Relaxed crystal structures

Nb9Bi (P4/mmm), relaxed in r2SCAN:
{"group": "P4/mmm", "cell": {"a": 3.432, "c": 15.91}, "sites": [["Bi", "1a", 0, 0, 0], ["Nb", "2h", 0.5, 0.5, 0.1091], ["Nb", "2g", 0, 0, 0.2003], ["Nb", "2h", 0.5, 0.5, 0.3006], ["Nb", "2g", 0, 0, 0.4001], ["Nb", "1d", 0.5, 0.5, 0.5]]}

Nb9Bi (P4/nmm), relaxed in r2SCAN:
{"group": "P4/nmm", "origin": 2, "cell": {"a": 3.35, "c": 34.636}, "sites": [["Bi", "2c", 0.25, 0.25, 0.0496], ["Nb", "2c", 0.25, 0.25, 0.8953], ["Nb", "2c", 0.25, 0.25, 0.1478], ["Nb", "2c", 0.25, 0.25, 0.8061], ["Nb", "2c", 0.25, 0.25, 0.2422], ["Nb", "2c", 0.25, 0.25, 0.7117], ["Nb", "2c", 0.25, 0.25, 0.3355], ["Nb", "2c", 0.25, 0.25, 0.6174], ["Nb", "2c", 0.25, 0.25, 0.4294], ["Nb", "2c", 0.25, 0.25, 0.5235]]}

Nb6Bi (P4/nmm), relaxed in r2SCAN:
{"group": "P4/nmm", "origin": 2, "cell": {"a": 3.377, "c": 24.619}, "sites": [["Bi", "2c", 0.25, 0.25, 0.0698], ["Nb", "2c", 0.25, 0.25, 0.8543], ["Nb", "2c", 0.25, 0.25, 0.2057], ["Nb", "2c", 0.25, 0.25, 0.7296], ["Nb", "2c", 0.25, 0.25, 0.3374], ["Nb", "2c", 0.25, 0.25, 0.5984], ["Nb", "2c", 0.25, 0.25, 0.4672]]}

Nb6Bi (Cmcm), no spin, relaxed in r2SCAN:
{"group": "Cmcm", "cell": {"a": 3.372, "b": 49.757, "c": 3.374}, "sites": [["Bi", "4c", 0, 0.0365, 0.25], ["Nb", "4c", 0, 0.4257, 0.25], ["Nb", "4c", 0, 0.1041, 0.25], ["Nb", "4c", 0, 0.3639, 0.25], ["Nb", "4c", 0, 0.1693, 0.25], ["Nb", "4c", 0, 0.2988, 0.25], ["Nb", "4c", 0, 0.2337, 0.25]]}

V6Bi (P4/nmm), relaxed in r2SCAN:
{"group": "P4/nmm", "origin": 2, "cell": {"a": 3.092, "c": 23.878}, "sites": [["Bi", "2c", 0.25, 0.25, 0.0805], ["V", "2c", 0.25, 0.25, 0.8327], ["V", "2c", 0.25, 0.25, 0.2245], ["V", "2c", 0.25, 0.25, 0.716], ["V", "2c", 0.25, 0.25, 0.3477], ["V", "2c", 0.25, 0.25, 0.5917], ["V", "2c", 0.25, 0.25, 0.4685]]}

Nb5VBi (P4/nmm), relaxed in r2SCAN:
{"group": "P4/nmm", "origin": 2, "cell": {"a": 3.316, "c": 24.683}, "sites": [["Bi", "2c", 0.25, 0.25, 0.07], ["Nb", "2c", 0.25, 0.25, 0.8503], ["V", "2c", 0.25, 0.25, 0.2048], ["Nb", "2c", 0.25, 0.25, 0.7333], ["Nb", "2c", 0.25, 0.25, 0.3342], ["Nb", "2c", 0.25, 0.25, 0.6004], ["Nb", "2c", 0.25, 0.25, 0.4665]]}

Nb7Bi (P4/nmm), relaxed in r2SCAN:
{"group": "P4/nmm", "origin": 2, "cell": {"a": 3.368, "c": 27.91}, "sites": [["Bi", "2c", 0.25, 0.25, 0.0615], ["Nb", "2c", 0.25, 0.25, 0.8709], ["Nb", "2c", 0.25, 0.25, 0.1821], ["Nb", "2c", 0.25, 0.25, 0.7607], ["Nb", "2c", 0.25, 0.25, 0.2987], ["Nb", "2c", 0.25, 0.25, 0.6448], ["Nb", "2c", 0.25, 0.25, 0.4134], ["Nb", "2c", 0.25, 0.25, 0.5286]]}

Nb11Bi2 (I4/mmm), relaxed in PBEsol:
{"group": "I4/mmm", "cell": {"a": 3.338, "c": 45.39}, "sites": [["Bi", "4e", 0, 0, 0.2153], ["Nb", "4e", 0, 0, 0.3265], ["Nb", "4e", 0, 0, 0.141], ["Nb", "4e", 0, 0, 0.3938], ["Nb", "4e", 0, 0, 0.0699], ["Nb", "4e", 0, 0, 0.4645], ["Nb", "2a", 0, 0, 0]]}
